Relaxed crystal structures

Ba(OH)Cl·2H2O (P4/nmm), relaxed in r2SCAN+rVV10:
{"group": "P4/nmm", "origin": 2, "cell": {"a": 4.484, "c": 11.307}, "sites": [["Ba", "2c", 0.25, 0.25, 0.1828], ["O", "2c", 0.25, 0.25, 0.5616], ["O", "4f", 0.75, 0.25, 0.3252], ["H", "2c", 0.25, 0.25, 0.4767], ["H", "8i", 0.25, 0.5691, 0.6218], ["Cl", "2c", 0.25, 0.25, 0.9022]]}

Ba(OH)2·H2O (Imm2), relaxed in r2SCAN+rVV10:
{"group": "Imm2", "cell": {"a": 3.985, "b": 8.123, "c": 5.088}, "sites": [["Ba", "2a", 0, 0, 0], ["O", "2b", 0.5, 0, 0.3976], ["O", "4d", 0.5, 0.2018, 0.7983], ["H", "4d", 0.5, 0.0945, 0.5189], ["H", "4d", 0.5, 0.2687, 0.9549]]}

Ba(OH)2·H2O (Pnn2), relaxed in r2SCAN+rVV10:
{"group": "Pnn2", "cell": {"a": 3.995, "b": 8.118, "c": 5.056}, "sites": [["Ba", "2a", 0, 0, 0], ["O", "2b", 0.5, 0, 0.3994], ["O", "4c", 0.4807, 0.2031, 0.7975], ["H", "4c", 0.5269, 0.094, 0.5221], ["H", "4c", 0.5481, 0.2689, 0.9473]]}

Ba(OH)2·H2O (Pmn21), relaxed in r2SCAN+rVV10:
{"group": "Pmn2_1", "cell": {"a": 8.326, "b": 4.227, "c": 4.492}, "sites": [["Ba", "2a", 0, 0.1858, 0], ["O", "2a", 0, 0.7115, 0.4117], ["O", "4b", 0.2197, 0.7256, 0.8135], ["H", "4b", 0.0937, 0.7084, 0.5518], ["H", "4b", 0.2444, 0.6155, 0.9974]]}

BaF2·H2O (Imm2), relaxed in r2SCAN+rVV10:
{"group": "Imm2", "cell": {"a": 4.101, "b": 7.549, "c": 4.687}, "sites": [["Ba", "2a", 0, 0, 0], ["O", "2b", 0, 0.5, 0.101], ["H", "4d", 0, 0.3988, 0.9676], ["F", "4d", 0, 0.2893, 0.6702]]}

Ba(OH)2·H2O (Cm), relaxed in r2SCAN+rVV10:
{"group": "Cm", "cell": {"a": 5.756, "b": 8.322, "c": 4.036, "beta": 124.2}, "sites": [["Ba", "2a", 0, 0, 0], ["O", "2a", 0.4118, 0, 0.8264], ["O", "4b", 0.2801, 0.2985, 0.341], ["H", "4b", 0.0317, 0.4062, 0.9887], ["H", "4b", 0.4529, 0.2482, 0.4053]]}

Ba(OH)2·H2O (Cm), relaxed in r2SCAN:
{"group": "Cm", "cell": {"a": 5.826, "b": 8.361, "c": 4.054, "beta": 124.1}, "sites": [["Ba", "2a", 0, 0, 0], ["O", "2a", 0.411, 0, 0.8273], ["O", "4b", 0.2801, 0.3003, 0.3392], ["H", "4b", 0.0304, 0.4071, 0.9867], ["H", "4b", 0.4483, 0.2479, 0.4019]]}

Ba(OH)Cl·2H2O (Amm2), relaxed in r2SCAN+rVV10:
{"group": "Amm2", "cell": {"a": 4.432, "b": 4.419, "c": 13.449}, "sites": [["Ba", "2a", 0, 0, 0], ["Cl", "2b", 0.5, 0, 0.4185], ["O", "2b", 0.5, 0, 0.7138], ["O", "2b", 0.5, 0, 0.1168], ["O", "2a", 0, 0, 0.6168], ["H", "2b", 0.5, 0, 0.7852], ["H", "4e", 0.5, 0.1818, 0.1623], ["H", "4c", 0.1823, 0, 0.6617]]}
